Relaxed structures: monolayer PdS2 on TiS2

The learned potential PET-MAD placed the sheet on the contact. DFT then relaxed the sheet and the contact's outer planes.

The sheet on a slab of the contact (Pd10S80Ti30), relaxed in r2SCAN+rVV10:
120
Lattice="-10.814 5.5261 0 -5.407 -11.0522 0 0 0 27.329" pbc="T T F"
S -6.008 -9.21 7.159
S -8.531 -7 7.159
S -14.298 -5.895 7.159
S -5.287 -5.895 7.159
S -11.054 -4.789 7.159
S -7.81 -3.684 7.159
S -13.578 -2.579 7.159
S -4.566 -2.579 7.159
S -10.333 -1.474 7.159
S -1.322 -1.474 7.159
S -7.089 -0.368 7.159
S -12.857 0.737 7.159
S -3.845 0.737 7.159
S -9.612 1.842 7.159
S -6.368 2.947 7.159
Ti -9.853 -8.473 8.573
Ti -6.608 -7.368 8.573
Ti -12.376 -6.263 8.573
Ti -3.364 -6.263 8.573
Ti -9.132 -5.158 8.573
Ti -14.899 -4.053 8.573
Ti -5.888 -4.053 8.573
Ti -11.655 -2.947 8.573
Ti -2.643 -2.947 8.573
Ti -8.411 -1.842 8.573
Ti -5.167 -0.737 8.573
Ti -10.934 0.368 8.573
Ti -1.922 0.368 8.573
Ti -7.69 1.474 8.573
Ti -10.213 3.684 8.573
S -7.93 -8.842 9.985
S -4.686 -7.737 9.985
S -10.454 -6.631 9.985
S -7.209 -5.526 9.985
S -12.977 -4.421 9.985
S -3.965 -4.421 9.985
S -9.733 -3.316 9.985
S -6.488 -2.21 9.985
S -12.256 -1.105 9.985
S -3.244 -1.105 9.985
S -9.012 0 9.985
S 0 0 9.985
S -5.768 1.105 9.985
S -11.535 2.21 9.985
S -8.291 3.316 9.985
S -6.007 -9.126 12.947
S -8.527 -6.927 12.949
S -14.293 -5.813 12.935
S -5.296 -5.84 12.935
S -7.824 -3.635 12.916
S -13.579 -2.519 12.945
S -4.571 -2.519 12.887
S -10.351 -1.425 12.91
S -1.323 -1.392 12.901
S -7.094 -0.295 12.886
S -12.866 0.791 12.896
S -3.844 0.819 12.901
S -9.611 1.92 12.896
S -6.372 3.03 12.925
S -11.063 -4.722 12.957
Ti -9.866 -8.394 14.335
Ti -3.364 -6.175 14.336
Ti -5.883 -3.968 14.314
Ti -2.635 -2.863 14.294
Ti -8.408 -1.756 14.301
Ti -5.164 -0.658 14.286
Ti -10.931 0.448 14.294
Ti -1.935 0.453 14.327
Ti -7.694 1.555 14.31
Ti -10.216 3.768 14.317
Ti -6.622 -7.284 14.373
Ti -12.388 -6.182 14.367
Ti -9.134 -5.072 14.357
Ti -14.91 -3.968 14.361
Ti -11.662 -2.866 14.361
S -5.423 -10.975 15.738
S -3.958 -4.313 15.726
S -6.483 -2.109 15.695
S -3.249 -1.03 15.724
S -9.003 0.084 15.706
S -5.775 1.172 15.729
S -11.537 2.286 15.701
S -7.945 -8.768 15.768
S -4.673 -7.638 15.774
S -10.457 -6.563 15.755
S -7.201 -5.426 15.785
S -12.98 -4.336 15.791
S -9.716 -3.216 15.764
S -12.248 -0.996 15.753
S -8.308 3.386 15.761
S -4.564 0.145 18.741
S -6.167 2.944 18.727
S -6.142 -8.142 18.774
S -4.553 -5.375 18.837
S -9.978 -5.336 18.801
S -6.158 -2.628 18.836
S -15.365 -5.381 18.857
S -11.574 -2.598 18.855
S -9.993 0.164 18.864
S -11.569 2.925 18.898
Pd -9.42 -8.737 19.346
Pd -12.119 -5.969 19.439
Pd -6.719 -5.984 19.407
Pd -6.714 -0.451 19.404
Pd -14.815 -3.219 19.465
Pd -9.41 -3.202 19.466
Pd -4.007 -3.213 19.47
Pd -12.136 -0.447 19.503
Pd -1.313 -0.443 19.468
Pd -9.406 2.316 19.471
S -8.866 -6.603 20.038
S -7.239 1.707 20.037
S -7.288 -9.337 20.057
S -3.471 -6.599 20.144
S -12.672 -3.831 20.142
S -7.271 -3.848 20.121
S -8.844 -1.055 20.12
S -3.474 -1.041 20.088
S -8.838 4.456 20.141
S -1.877 -3.826 20.171
